Relaxed crystal structures

SrPtO3 (Pnma), relaxed in r2SCAN:
{"group": "Pbnm", "cell": {"a": 5.604, "b": 5.637, "c": 7.926}, "sites": [["Sr", "4c", 0.9897, 0.0492, 0.25], ["Pt", "4b", 0.5, 0, 0], ["O", "4c", 0.0858, 0.4872, 0.25], ["O", "8d", 0.7022, 0.2964, 0.0427]]}

TlSbO3 (R3m), relaxed in HSEsol:
{"group": "R3m", "cell": {"a": 7.384, "c": 18.242}, "sites": [["Tl", "3a", 0, 0, 0], ["Tl", "9b", 0.1458, 0.8542, 0.7945], ["Sb", "3a", 0, 0, 0.4491], ["Sb", "9b", 0.1669, 0.8331, 0.2834], ["O", "9b", 0.1264, 0.8736, 0.3875], ["O", "9b", 0.1288, 0.8712, 0.6375], ["O", "9b", 0.2034, 0.7966, 0.9293], ["O", "9b", 0.205, 0.795, 0.1775]]}

TlSbO3 (P213), relaxed in r2SCAN:
{"group": "P2_13", "cell": {"a": 10.582}, "sites": [["Tl", "4a", 0.1725, 0.1725, 0.1725], ["Tl", "12b", 0.1113, -0.1104, -0.1022], ["Sb", "4a", 0.6257, 0.6257, 0.6257], ["Sb", "12b", 0.6264, 0.3758, 0.3768], ["O", "12b", 0.3053, 0.0064, 0.0041], ["O", "12b", -0.3124, 0.0027, -0.0026], ["O", "12b", -0.0566, 0.7491, 0.7512], ["O", "12b", 0.5587, 0.7528, 0.748]]}
